Relaxed point defects in PtSbP (P213)

Each is one defect in a periodic cell, named by the atoms that it adds and removes. Nearby atoms may have rearranged, and its site needn't be the most stable one. Unless it was free, the lattice is the bulk crystal's, which may come from another functional.

One interstitial Sb atom (P16Pt16Sb17, charge +4, atomic moments summing to 0.7 μB), loosely relaxed in r2SCAN:
49
Lattice="6.1185 -6.1185 -6.1185 6.1185 6.1185 -6.1185 6.1185 -6.1185 6.1185" pbc="T T T"
Sb 9.881 -2.299 -8.527
Sb 8.464 0.811 -6.966
P 13.006 -2.28 -6.923
Sb 14.674 -5.313 -6.708
Pt 12.181 -0.1 -6.318
Pt 9.114 -2.978 -6.088
P 10.006 -0.657 -5.484
Sb 11.546 -3.716 -5.437
Sb 7.492 -1.358 -4.851
Sb 6.855 -6.848 -3.853
Sb 12.97 -0.741 -3.858
Sb 12.965 -6.857 -3.777
P 8.492 -3.861 -3.772
P 14.579 -3.771 -3.835
P 8.436 2.333 -3.825
Pt 9.293 -6.018 -3.224
Pt 15.418 -5.987 -3.235
Pt 9.294 0.135 -3.151
Pt 6.22 -3.238 -2.975
Pt 12.362 -3.168 -3.004
Pt 6.226 2.989 -3.005
Sb 9.887 -8.451 -2.395
P 5.401 -5.402 -2.396
P 11.488 -5.346 -2.432
Sb 3.76 -2.319 -2.385
Sb 9.955 -2.337 -2.35
Sb 6.788 -0.638 -2.414
P 11.521 0.699 -2.393
P 5.105 1.037 -2.254
P 12.871 -8.545 -0.966
Sb 8.499 -5.396 -0.773
P 12.974 -2.324 -0.787
Sb 2.33 0.71 -0.767
P 6.924 -2.441 -0.623
Pt 12.082 -6.177 -0.297
Pt 12.133 -0.128 -0.168
Pt 5.967 -0.056 0
Pt 9.104 -8.999 0.077
Pt 9.113 -2.959 0.095
Pt 2.953 -2.922 0.07
Sb 11.495 -9.943 0.661
P 9.942 -6.818 0.692
Sb 5.321 -3.846 0.682
Sb 11.547 -3.796 0.674
P 9.964 -0.773 0.708
P 3.773 -0.731 0.72
P 8.439 -3.798 2.27
Pt 9.25 -5.984 2.89
Pt 6.199 -3.231 3.05

One interstitial P atom (P17Pt16Sb16, charge +1), loosely relaxed in r2SCAN:
49
Lattice="6.1185 -6.1185 -6.1185 6.1185 6.1185 -6.1185 6.1185 -6.1185 6.1185" pbc="T T T"
Pt 9.32 0.111 -9.302
Pt 12.351 -3.156 -9.058
Sb 9.931 -2.337 -8.416
P 12.986 -2.299 -6.854
Sb 8.613 0.711 -6.881
Sb 14.588 -5.39 -6.84
Sb 8.482 -5.324 -6.803
P 6.855 3.82 -6.833
Pt 12.208 -0.095 -6.238
P 7.717 -1.505 -6.075
Pt 15.141 -2.943 -5.986
Pt 9.362 -3 -5.885
P 9.923 -6.837 -5.398
P 16.036 -6.842 -5.39
Sb 5.386 2.416 -5.366
Sb 11.713 -3.85 -5.342
P 10.117 -0.691 -5.287
Sb 12.974 -6.856 -3.799
Sb 6.86 -6.842 -3.789
P 8.506 -3.828 -3.752
P 14.579 -3.783 -3.755
Sb 6.851 -0.776 -3.774
P 8.415 2.297 -3.812
Pt 9.303 -5.999 -3.165
Pt 9.291 0.134 -3.147
Pt 3.157 0.164 -3.119
Pt 6.236 -3.188 -2.932
Pt 12.389 -3.143 -2.913
Sb 9.791 -8.45 -2.37
P 11.526 -5.329 -2.368
P 5.439 -5.388 -2.326
Sb 3.792 -2.296 -2.32
Sb 9.916 -2.321 -2.315
P 5.384 0.758 -2.32
P 12.194 -8.38 -0.904
P 6.876 -2.32 -0.75
Sb 8.479 -5.342 -0.723
Pt 11.84 -6.113 -0.116
Pt 6.057 -0.128 -0.132
Pt 12.152 -0.095 -0.115
Pt 2.945 -2.928 0.121
Pt 9.082 -2.914 0.139
Sb 5.414 -3.767 0.67
Sb 11.411 -9.987 0.819
P 9.79 -6.826 0.825
Sb 6.867 -6.821 2.351
P 8.443 -3.757 2.374
Pt 6.146 -3.187 3.099
P 5.391 -5.389 3.779

One interstitial P atom (P17Pt16Sb16, charge +3), loosely relaxed in r2SCAN:
49
Lattice="6.1185 -6.1185 -6.1185 6.1185 6.1185 -6.1185 6.1185 -6.1185 6.1185" pbc="T T T"
Pt 12.344 -3.163 -9.056
Sb 9.907 -2.346 -8.401
P 12.987 -2.295 -6.86
Sb 8.536 0.782 -6.909
Sb 8.474 -5.35 -6.823
Sb 14.602 -5.379 -6.828
P 6.855 3.827 -6.834
Pt 12.166 -0.108 -6.264
P 7.7 -1.478 -5.943
Pt 9.307 -3.033 -5.845
P 16.038 -6.851 -5.382
Sb 11.692 -3.829 -5.351
Sb 5.392 2.407 -5.368
Sb 5.331 -3.848 -5.326
P 10.061 -0.687 -5.296
Sb 12.971 -6.86 -3.815
Sb 6.855 -6.849 -3.797
P 14.592 -3.78 -3.753
P 8.423 2.303 -3.807
P 8.533 -3.834 -3.703
Sb 6.869 -0.768 -3.627
Pt 9.301 -6.007 -3.17
Pt 15.418 -6.017 -3.185
Pt 3.165 0.156 -3.152
Pt 9.304 0.133 -3.14
Pt 6.237 -3.197 -2.923
Pt 12.378 -3.155 -2.913
Sb 9.806 -8.45 -2.368
P 11.513 -5.347 -2.391
P 5.424 -5.392 -2.344
Sb 3.791 -2.293 -2.324
Sb 9.937 -2.312 -2.289
P 5.357 0.793 -2.308
P 12.267 -8.387 -0.972
Sb 8.464 -5.351 -0.73
P 6.878 -2.313 -0.73
Pt 11.941 -6.125 -0.15
Pt 6.043 -0.121 -0.137
Pt 12.14 -0.094 -0.117
Pt 9.058 -9.043 0.136
Pt 2.954 -2.919 0.12
Pt 9.075 -2.917 0.134
Sb 5.399 -3.782 0.66
P 3.801 -0.725 0.714
P 9.826 -6.807 0.793
Sb 6.856 -6.835 2.334
P 8.453 -3.768 2.35
Pt 6.171 -3.203 3.065
P 5.396 -5.393 3.77

One interstitial P atom (P17Pt16Sb16, charge -1), loosely relaxed in r2SCAN:
49
Lattice="6.1185 -6.1185 -6.1185 6.1185 6.1185 -6.1185 6.1185 -6.1185 6.1185" pbc="T T T"
Sb 12.934 -0.829 -9.952
Sb 9.957 -2.339 -8.623
P 11.445 0.628 -8.427
P 12.998 -2.352 -6.858
Sb 8.463 0.738 -6.873
Sb 14.565 -5.387 -6.839
Sb 8.469 -5.33 -6.834
P 6.859 3.761 -6.85
Pt 9.23 -2.822 -6.227
Pt 12.177 -0.127 -6.247
Pt 9.061 3.174 -5.979
P 9.993 -0.635 -5.451
P 9.891 -6.841 -5.376
Sb 5.415 -3.82 -5.361
Sb 11.535 -3.796 -5.42
Sb 5.413 2.274 -5.411
P 8.619 -2.702 -4.091
Sb 12.942 -6.867 -3.789
P 14.571 -3.807 -3.794
Sb 6.874 -0.824 -3.772
P 8.462 2.331 -3.781
P 7.793 -4.511 -3.662
Pt 15.377 -6.023 -3.215
Pt 3.171 0.116 -3.158
Pt 9.312 0.227 -3.15
Pt 9.338 -6.156 -3.081
Pt 12.371 -3.211 -2.961
Pt 6.251 2.877 -2.976
Pt 6.015 -3.236 -2.749
Sb 9.948 -8.534 -2.292
P 11.514 -5.413 -2.318
Sb 3.68 -2.3 -2.294
P 5.385 0.705 -2.319
Sb 10.096 -2.146 -2.213
P 12.989 -8.464 -0.764
Sb 8.493 -5.41 -0.723
P 6.832 -2.313 -0.707
Pt 12.17 -6.276 -0.108
Pt 5.999 -0.121 -0.104
Pt 12.136 -0.147 -0.148
Pt 9.094 -9.085 0.128
Pt 9.08 -2.963 0.076
Sb 5.414 -3.792 0.73
P 9.891 -0.751 0.709
P 9.932 -6.882 0.754
Sb 6.881 -6.86 2.322
P 8.455 -3.812 2.289
Pt 6.248 -3.198 3.165
P 5.44 -5.389 3.774

One interstitial P atom (P17Pt16Sb16, charge +2, atomic moments summing to 0.7 μB), loosely relaxed in r2SCAN:
49
Lattice="6.1185 -6.1185 -6.1185 6.1185 6.1185 -6.1185 6.1185 -6.1185 6.1185" pbc="T T T"
Pt 9.305 0.106 -9.301
Pt 12.349 -3.161 -9.055
Sb 9.919 -2.342 -8.409
P 12.987 -2.296 -6.856
Sb 8.565 0.748 -6.892
Sb 14.596 -5.385 -6.837
Sb 8.481 -5.336 -6.814
P 6.854 3.826 -6.831
Pt 12.188 -0.1 -6.251
Pt 15.159 -2.935 -5.986
P 7.708 -1.503 -6.012
Pt 9.34 -3.016 -5.864
P 16.036 -6.844 -5.385
Sb 5.389 2.413 -5.366
Sb 11.707 -3.84 -5.344
P 10.088 -0.685 -5.298
Sb 12.97 -6.86 -3.804
Sb 6.856 -6.845 -3.791
P 14.583 -3.782 -3.755
P 8.42 2.301 -3.811
P 8.518 -3.831 -3.728
Sb 6.864 -0.77 -3.701
Pt 9.3 -6.003 -3.167
Pt 9.301 0.133 -3.146
Pt 3.164 0.158 -3.139
Pt 6.236 -3.191 -2.929
Pt 12.384 -3.15 -2.908
Sb 9.799 -8.45 -2.371
P 11.516 -5.339 -2.378
P 5.429 -5.388 -2.334
Sb 3.791 -2.297 -2.323
Sb 9.924 -2.317 -2.303
P 5.372 0.775 -2.313
P 12.225 -8.387 -0.937
Sb 8.471 -5.344 -0.727
P 6.875 -2.317 -0.741
Pt 11.903 -6.117 -0.132
Pt 6.053 -0.124 -0.133
Pt 12.146 -0.093 -0.115
Pt 2.949 -2.922 0.12
Pt 9.078 -2.914 0.138
Sb 5.406 -3.773 0.666
P 3.804 -0.721 0.719
Sb 11.428 -9.977 0.807
P 9.811 -6.815 0.803
Sb 6.861 -6.83 2.342
P 8.448 -3.764 2.363
Pt 6.157 -3.197 3.082
P 5.394 -5.392 3.775

Pt in place of one Sb atom (P16Pt17Sb15, charge -3), loosely relaxed in r2SCAN:
48
Lattice="6.1185 -6.1185 -6.1185 6.1185 6.1185 -6.1185 6.1185 -6.1185 6.1185" pbc="T T T"
Sb 9.883 -2.368 -8.461
P 12.96 -2.34 -6.859
Sb 8.474 0.726 -6.868
Sb 8.444 -5.383 -6.844
P 6.84 -2.336 -6.827
Pt 12.139 -0.121 -6.233
Pt 9.092 -2.931 -5.986
P 9.895 -6.837 -5.388
Sb 5.404 -3.807 -5.394
Sb 11.537 -3.783 -5.369
P 9.903 -0.732 -5.377
Sb 6.857 -6.836 -3.805
Sb 12.947 -6.839 -3.769
P 14.623 -3.828 -3.838
Sb 12.935 -0.77 -3.789
Sb 6.848 -0.732 -3.787
P 8.425 2.353 -3.824
P 8.582 -3.628 -3.627
Pt 9.283 -5.966 -3.162
Pt 15.429 -6.033 -3.2
Pt 9.25 0.153 -3.248
Pt 12.467 -3.24 -2.968
Pt 6.213 2.943 -2.97
Pt 12.308 -9.298 -2.927
Pt 6.242 -3.167 -2.942
Sb 9.876 -8.428 -2.358
Sb 3.794 -2.353 -2.355
Pt 9.972 -2.37 -2.374
P 11.455 0.678 -2.371
P 5.399 -5.396 -2.346
P 11.504 -5.329 -2.321
P 5.389 0.726 -2.345
P 12.934 -2.353 -0.775
Sb 8.46 0.706 -0.779
Sb 8.453 -5.362 -0.722
P 6.866 -2.319 -0.724
Pt 12.137 -6.233 -0.113
Pt 6.01 -0.106 -0.11
Pt 12.114 -0.146 -0.142
Pt 9.089 -9.072 0.081
Pt 2.946 -2.924 0.101
Pt 9.01 -2.955 0.169
P 9.893 -6.847 0.717
Sb 5.398 -3.778 0.726
Sb 11.488 -3.787 0.689
P 9.884 -0.774 0.674
P 8.402 -3.812 2.355
Pt 9.265 -6.019 2.96

Pt in place of one Sb atom (P16Pt17Sb15, charge -2, atomic moments summing to 0.7 μB), relaxed in r2SCAN:
48
Lattice="6.1185 -6.1185 -6.1185 6.1185 6.1185 -6.1185 6.1185 -6.1185 6.1185" pbc="T T T"
Sb 9.888 -2.362 -8.464
P 12.964 -2.34 -6.854
Sb 8.472 0.723 -6.858
Sb 8.448 -5.384 -6.848
P 6.845 -2.336 -6.832
Pt 12.139 -0.126 -6.233
Pt 9.089 -2.931 -5.993
P 9.896 -6.837 -5.391
Sb 5.409 -3.807 -5.396
Sb 11.533 -3.791 -5.375
P 9.907 -0.734 -5.381
Sb 6.854 -6.826 -3.799
Sb 12.951 -6.847 -3.777
P 14.6 -3.815 -3.831
Sb 12.945 -0.77 -3.786
Sb 6.851 -0.729 -3.786
P 8.427 2.361 -3.82
P 8.587 -3.641 -3.645
Pt 9.252 0.168 -3.259
Pt 9.29 -5.968 -3.163
Pt 15.418 -6.027 -3.195
Pt 6.218 2.952 -2.965
Pt 12.316 -9.299 -2.937
Pt 6.242 -3.165 -2.939
Pt 12.408 -3.236 -2.949
Sb 9.883 -8.433 -2.356
Sb 3.782 -2.352 -2.355
Pt 9.897 -2.33 -2.375
P 11.461 0.684 -2.372
P 5.396 -5.39 -2.341
P 11.506 -5.364 -2.324
P 5.397 0.731 -2.343
P 12.938 -2.348 -0.754
Sb 8.463 0.709 -0.781
Sb 8.455 -5.377 -0.724
P 6.864 -2.327 -0.717
Pt 12.137 -6.241 -0.112
Pt 6.015 -0.112 -0.112
Pt 12.118 -0.142 -0.139
Pt 9.089 -9.07 0.085
Pt 2.947 -2.924 0.101
Pt 9.041 -2.972 0.156
P 9.901 -6.852 0.717
Sb 5.397 -3.786 0.723
Sb 11.502 -3.796 0.701
P 9.891 -0.768 0.677
P 8.419 -3.807 2.346
Pt 9.274 -6.017 2.95

Pt in place of one P atom (P15Pt17Sb16, charge -1), loosely relaxed in r2SCAN:
48
Lattice="6.1185 -6.1185 -6.1185 6.1185 6.1185 -6.1185 6.1185 -6.1185 6.1185" pbc="T T T"
Sb 9.917 -2.328 -8.535
P 12.956 -2.341 -6.855
Sb 8.444 0.726 -6.865
Sb 8.457 -5.377 -6.84
Pt 12.13 -0.112 -6.258
Pt 9.086 -2.879 -6.124
Pt 15.186 -2.982 -6.009
Pt 9.023 3.162 -5.996
Sb 5.409 -3.79 -5.383
Sb 11.483 -3.794 -5.416
P 9.908 -0.715 -5.43
Sb 12.968 -6.874 -3.805
Sb 6.905 -6.789 -3.791
Pt 8.32 -3.953 -3.808
P 14.541 -3.789 -3.802
Sb 6.817 -0.761 -3.797
Sb 12.931 -0.739 -3.805
P 8.427 2.308 -3.791
Pt 9.425 -6.197 -3.151
Pt 15.397 -6.007 -3.2
Pt 9.263 0.102 -3.197
Pt 12.314 -3.198 -2.965
Pt 6.23 2.944 -2.966
Pt 6.031 -3.103 -2.883
Sb 9.802 -2.401 -2.443
Sb 9.918 -8.562 -2.306
P 5.372 -5.364 -2.338
P 11.533 -5.435 -2.338
Sb 3.662 -2.307 -2.313
P 5.366 0.722 -2.349
P 11.469 0.701 -2.348
P 12.951 -8.452 -0.763
Sb 8.479 -5.416 -0.783
P 6.785 -2.327 -0.736
P 12.918 -2.339 -0.738
Sb 8.445 0.703 -0.749
Pt 12.132 -6.253 -0.131
Pt 5.991 -0.128 -0.131
Pt 12.128 -0.117 -0.133
Pt 9.059 -2.958 0.095
P 9.902 -6.861 0.715
Sb 5.376 -3.798 0.72
Sb 11.509 -3.809 0.717
P 3.782 -0.761 0.716
P 9.906 -0.742 0.693
P 8.438 -3.804 2.311
Pt 9.249 -6.001 2.929
Pt 6.226 -3.217 3.161

Pt in place of one P atom (P15Pt17Sb16, charge -3), loosely relaxed in r2SCAN:
48
Lattice="6.1185 -6.1185 -6.1185 6.1185 6.1185 -6.1185 6.1185 -6.1185 6.1185" pbc="T T T"
Sb 9.946 -2.305 -8.558
P 11.478 0.745 -8.459
P 12.96 -2.33 -6.86
Sb 8.449 0.729 -6.872
Sb 8.423 -5.347 -6.773
Pt 12.13 -0.105 -6.253
Pt 9.062 -2.832 -6.205
Pt 15.175 -2.98 -5.991
Pt 9.034 3.174 -6.004
P 9.897 -6.87 -5.366
Sb 5.436 -3.804 -5.385
Sb 11.461 -3.77 -5.423
P 9.907 -0.725 -5.44
Pt 8.317 -4.016 -3.977
Sb 12.952 -6.859 -3.786
Sb 6.921 -6.751 -3.792
P 14.554 -3.782 -3.802
Sb 6.812 -0.755 -3.778
Sb 12.937 -0.741 -3.796
P 8.441 2.292 -3.806
Pt 15.399 -6.003 -3.219
Pt 9.259 0.075 -3.208
Pt 9.411 -6.214 -3.081
Pt 12.33 -3.199 -2.951
Pt 6.257 2.972 -2.988
Pt 6.053 -3.128 -2.893
Sb 9.748 -2.478 -2.469
P 11.463 0.686 -2.351
Sb 9.918 -8.583 -2.301
P 11.519 -5.41 -2.312
Sb 3.682 -2.297 -2.314
P 5.364 0.748 -2.334
P 12.938 -8.447 -0.762
Sb 8.488 -5.417 -0.753
Sb 8.452 0.699 -0.752
P 6.795 -2.326 -0.736
P 12.924 -2.348 -0.741
Pt 12.139 -6.255 -0.113
Pt 5.991 -0.122 -0.113
Pt 12.108 -0.144 -0.134
Pt 9.066 -2.961 0.096
P 9.898 -6.875 0.742
Sb 5.384 -3.794 0.729
Sb 11.509 -3.81 0.713
P 9.889 -0.76 0.692
P 8.451 -3.784 2.31
Pt 9.248 -5.993 2.953
Pt 6.229 -3.207 3.165

Pt in place of one P atom (P15Pt17Sb16, charge -2, atomic moments summing to 0.8 μB), loosely relaxed in r2SCAN:
48
Lattice="6.1185 -6.1185 -6.1185 6.1185 6.1185 -6.1185 6.1185 -6.1185 6.1185" pbc="T T T"
Sb 9.936 -2.313 -8.544
P 11.486 0.748 -8.457
P 12.956 -2.339 -6.857
Sb 8.448 0.725 -6.869
Sb 8.447 -5.362 -6.815
Pt 12.131 -0.109 -6.255
Pt 9.077 -2.864 -6.163
Pt 15.179 -2.98 -5.999
Pt 9.026 3.166 -6.001
Sb 5.413 -3.794 -5.381
Sb 11.469 -3.786 -5.421
P 9.906 -0.724 -5.435
Pt 8.31 -3.981 -3.873
Sb 12.965 -6.866 -3.8
Sb 6.916 -6.773 -3.789
P 14.542 -3.784 -3.8
Sb 6.815 -0.759 -3.786
Sb 12.932 -0.739 -3.802
P 8.437 2.298 -3.797
Pt 15.401 -6.002 -3.214
Pt 9.264 0.09 -3.201
Pt 9.423 -6.208 -3.121
Pt 12.315 -3.2 -2.96
Pt 6.246 2.955 -2.979
Pt 6.041 -3.115 -2.881
Sb 9.774 -2.433 -2.45
Sb 9.92 -8.573 -2.303
P 11.528 -5.428 -2.328
Sb 3.669 -2.302 -2.315
P 5.364 0.736 -2.345
P 11.471 0.697 -2.347
P 12.944 -8.452 -0.759
Sb 8.483 -5.415 -0.776
Sb 8.448 0.702 -0.75
P 6.788 -2.325 -0.733
P 12.919 -2.343 -0.741
Pt 12.136 -6.252 -0.12
Pt 5.992 -0.124 -0.125
Pt 12.123 -0.127 -0.13
Pt 9.061 -2.962 0.092
P 9.897 -6.862 0.728
Sb 5.379 -3.797 0.725
Sb 11.508 -3.808 0.716
P 3.78 -0.757 0.73
P 9.899 -0.751 0.69
P 8.447 -3.791 2.309
Pt 9.247 -5.996 2.94
Pt 6.228 -3.208 3.162

Sb in place of one Pt atom (P16Pt15Sb17, charge +1), loosely relaxed in r2SCAN:
48
Lattice="6.1185 -6.1185 -6.1185 6.1185 6.1185 -6.1185 6.1185 -6.1185 6.1185" pbc="T T T"
Sb 13.016 -0.785 -9.758
Pt 12.333 -3.197 -9.037
Sb 9.904 -2.317 -8.455
Sb 14.563 -5.364 -6.868
Sb 8.602 -5.321 -6.899
P 6.918 3.631 -6.901
P 6.855 -2.334 -6.835
P 12.957 -2.315 -6.841
Sb 8.472 0.722 -6.835
Pt 12.138 -0.115 -6.231
Pt 9.111 -2.921 -6
Sb 11.531 -3.798 -5.402
P 9.917 -0.727 -5.402
Sb 5.39 2.326 -5.382
P 15.838 -6.888 -5.342
Sb 5.349 -3.671 -5.335
Sb 12.959 -6.842 -3.799
P 8.458 -3.79 -3.797
P 14.571 -3.78 -3.789
Sb 12.976 -0.754 -3.804
Sb 6.837 -0.72 -3.789
P 8.457 2.326 -3.788
Pt 9.306 -5.994 -3.156
Pt 15.401 -5.982 -3.166
Pt 9.267 0.118 -3.206
Pt 12.343 -3.21 -2.967
Pt 6.235 -3.144 -2.932
Sb 9.889 -2.335 -2.351
Sb 9.912 -8.44 -2.339
P 5.404 -5.381 -2.33
P 11.518 -5.401 -2.339
Sb 3.787 -2.323 -2.333
P 5.394 0.719 -2.328
Sb 8.457 -5.385 -0.729
P 6.846 -2.321 -0.73
Pt 12.136 -6.232 -0.119
Pt 6.024 -0.121 -0.123
Sb 12.108 -0.147 -0.136
Pt 9.062 -9.031 0.103
Pt 2.982 -2.96 0.117
Pt 9.051 -2.954 0.098
P 9.904 -6.832 0.707
Sb 5.42 -3.793 0.717
P 3.796 -0.723 0.722
P 8.463 -3.789 2.321
Pt 9.309 -6.005 2.914
Pt 6.245 -3.164 3.157
P 5.356 -5.336 3.599

Sb in place of one Pt atom (P16Pt15Sb17, charge +3, atomic moments summing to 1.3 μB), relaxed in r2SCAN:
48
Lattice="6.1185 -6.1185 -6.1185 6.1185 6.1185 -6.1185 6.1185 -6.1185 6.1185" pbc="T T T"
Sb 9.908 -2.324 -8.454
Sb 14.552 -5.352 -6.882
Sb 8.65 -5.335 -6.898
P 6.88 -2.328 -6.854
P 6.928 3.586 -6.895
P 12.958 -2.326 -6.845
Sb 8.473 0.711 -6.84
Pt 12.134 -0.122 -6.241
Pt 9.099 -2.922 -6
Sb 11.523 -3.796 -5.394
P 9.925 -0.733 -5.398
Sb 5.379 2.316 -5.371
P 15.804 -6.887 -5.339
Sb 5.365 -3.617 -5.337
Sb 12.949 -6.838 -3.793
P 8.456 -3.779 -3.795
P 14.564 -3.78 -3.797
Sb 12.983 -0.761 -3.824
Sb 6.854 -0.719 -3.787
P 8.457 2.329 -3.793
Sb 6.898 -6.884 -3.598
Pt 9.305 -5.989 -3.165
Pt 15.406 -5.983 -3.173
Pt 9.283 0.122 -3.203
Pt 12.346 -3.203 -2.955
Pt 12.362 -9.285 -2.947
Pt 6.247 -3.158 -2.927
Pt 6.223 2.917 -2.931
Sb 9.907 -8.438 -2.338
P 5.379 -5.367 -2.316
P 11.51 -5.398 -2.33
Sb 3.795 -2.332 -2.337
Sb 9.894 -2.332 -2.348
P 5.387 0.712 -2.332
Sb 8.457 -5.38 -0.73
P 6.843 -2.318 -0.734
Sb 12.08 -0.147 -0.15
Pt 12.137 -6.238 -0.114
Pt 6.02 -0.119 -0.121
Pt 9.054 -9.037 0.105
Pt 2.981 -2.951 0.114
Pt 9.048 -2.945 0.106
P 9.899 -6.835 0.713
Sb 5.417 -3.796 0.706
P 3.814 -0.741 0.741
P 8.456 -3.786 2.322
Pt 9.302 -6.01 2.91
P 5.36 -5.321 3.569

Sb in place of one Pt atom (P16Pt15Sb17, charge -1), loosely relaxed in r2SCAN:
48
Lattice="6.1185 -6.1185 -6.1185 6.1185 6.1185 -6.1185 6.1185 -6.1185 6.1185" pbc="T T T"
Sb 13.007 -0.788 -9.794
Sb 9.914 -2.309 -8.44
Sb 14.564 -5.37 -6.856
Sb 8.568 -5.332 -6.9
P 6.976 3.628 -6.933
P 6.845 -2.345 -6.835
P 12.947 -2.328 -6.844
Sb 8.475 0.713 -6.819
Pt 12.151 -0.12 -6.234
Pt 9.101 -2.927 -6.001
Sb 11.516 -3.794 -5.399
P 9.92 -0.737 -5.387
Sb 5.414 2.333 -5.4
P 15.811 -6.901 -5.299
Sb 12.957 -6.824 -3.802
P 8.488 -3.761 -3.768
P 14.586 -3.768 -3.785
Sb 6.834 -0.74 -3.784
Sb 12.966 -0.737 -3.797
P 8.458 2.34 -3.795
Pt 9.308 -5.994 -3.155
Pt 9.253 0.135 -3.215
Pt 15.371 -5.983 -3.141
Pt 12.375 -9.251 -2.978
Pt 12.35 -3.222 -2.976
Pt 6.231 -3.17 -2.949
Pt 6.22 2.913 -2.928
Sb 9.916 -8.431 -2.341
P 5.404 -5.4 -2.339
P 11.517 -5.391 -2.339
Sb 3.814 -2.316 -2.321
Sb 9.94 -2.276 -2.287
P 5.389 0.712 -2.338
P 6.853 -2.322 -0.751
Sb 8.463 -5.386 -0.732
Sb 12.043 -0.194 -0.19
Pt 12.137 -6.24 -0.117
Pt 6.013 -0.105 -0.129
Pt 9.061 -9.026 0.096
Pt 3.005 -2.978 0.128
Pt 9.042 -2.968 0.122
P 9.898 -6.834 0.708
Sb 5.438 -3.798 0.716
P 3.793 -0.729 0.721
Sb 11.453 -9.825 0.77
P 8.461 -3.781 2.337
Pt 9.304 -6.003 2.915
P 5.338 -5.288 3.581

Sb in place of one Pt atom (P16Pt15Sb17, charge +2, atomic moments summing to 0.6 μB), relaxed in r2SCAN:
48
Lattice="6.1185 -6.1185 -6.1185 6.1185 6.1185 -6.1185 6.1185 -6.1185 6.1185" pbc="T T T"
Sb 13.018 -0.784 -9.755
Pt 12.334 -3.198 -9.03
Sb 9.903 -2.318 -8.457
Sb 8.633 -5.333 -6.899
P 6.935 3.611 -6.908
P 6.867 -2.332 -6.845
P 12.957 -2.317 -6.841
Sb 8.472 0.717 -6.841
Pt 12.137 -0.12 -6.228
Pt 9.097 -2.922 -6.003
P 9.926 -6.855 -5.379
Sb 11.525 -3.793 -5.399
P 9.92 -0.731 -5.4
Sb 5.39 2.329 -5.374
P 15.802 -6.873 -5.344
Sb 5.36 -3.64 -5.34
Sb 12.952 -6.84 -3.799
P 8.459 -3.788 -3.795
P 14.571 -3.78 -3.797
Sb 12.977 -0.75 -3.809
Sb 6.84 -0.725 -3.787
P 8.452 2.328 -3.79
Pt 9.312 -5.993 -3.161
Pt 15.404 -5.984 -3.171
Pt 9.267 0.117 -3.212
Pt 12.35 -3.204 -2.962
Pt 6.243 -3.159 -2.93
Sb 9.895 -2.333 -2.352
Sb 9.911 -8.439 -2.34
P 5.402 -5.388 -2.322
P 11.517 -5.399 -2.333
Sb 3.798 -2.335 -2.335
P 5.39 0.714 -2.325
Sb 8.432 0.769 -0.768
Sb 8.46 -5.379 -0.73
P 6.844 -2.321 -0.732
Pt 12.136 -6.236 -0.112
Pt 6.017 -0.124 -0.122
Sb 12.085 -0.145 -0.128
Pt 9.06 -9.033 0.1
Pt 2.981 -2.95 0.117
Pt 9.059 -2.942 0.099
P 9.901 -6.831 0.713
Sb 5.418 -3.796 0.718
P 8.458 -3.784 2.319
Pt 9.306 -6.01 2.912
Pt 6.245 -3.163 3.159
P 5.353 -5.335 3.596

Sb in place of one Pt atom (P16Pt15Sb17, charge +4, atomic moments summing to 0.6 μB), relaxed in r2SCAN:
48
Lattice="6.1185 -6.1185 -6.1185 6.1185 6.1185 -6.1185 6.1185 -6.1185 6.1185" pbc="T T T"
Sb 9.906 -2.324 -8.454
P 6.888 -2.333 -6.861
Sb 8.466 0.701 -6.851
P 6.943 3.563 -6.9
P 12.956 -2.325 -6.848
Pt 12.132 -0.121 -6.237
Pt 9.089 -2.922 -6.004
P 9.942 -6.865 -5.359
Sb 11.518 -3.789 -5.389
P 9.93 -0.733 -5.396
Sb 5.377 2.316 -5.361
P 15.782 -6.881 -5.343
Sb 5.369 -3.608 -5.342
Sb 12.949 -6.836 -3.796
P 8.455 -3.776 -3.799
P 14.57 -3.779 -3.808
Sb 12.988 -0.754 -3.831
Sb 6.861 -0.717 -3.784
P 8.447 2.334 -3.795
Sb 6.899 -6.876 -3.599
Pt 9.31 -5.988 -3.164
Pt 15.411 -5.984 -3.18
Pt 9.288 0.123 -3.211
Pt 12.363 -9.283 -2.946
Pt 6.258 -3.166 -2.928
Pt 12.362 -3.204 -2.948
Pt 6.223 2.92 -2.924
Sb 9.909 -8.44 -2.332
P 5.374 -5.368 -2.309
P 11.51 -5.405 -2.322
Sb 3.807 -2.341 -2.333
Sb 9.904 -2.332 -2.348
P 5.381 0.708 -2.321
Sb 2.55 0.774 -0.785
Sb 8.419 0.77 -0.78
Sb 8.456 -5.376 -0.729
P 6.842 -2.318 -0.74
Pt 12.133 -6.249 -0.104
Pt 6.01 -0.125 -0.118
Sb 12.061 -0.136 -0.145
Pt 9.049 -9.038 0.1
Pt 2.976 -2.944 0.114
Pt 9.049 -2.935 0.103
P 9.894 -6.836 0.719
Sb 5.412 -3.792 0.71
P 8.446 -3.776 2.316
Pt 9.306 -6.009 2.906
P 5.36 -5.319 3.57
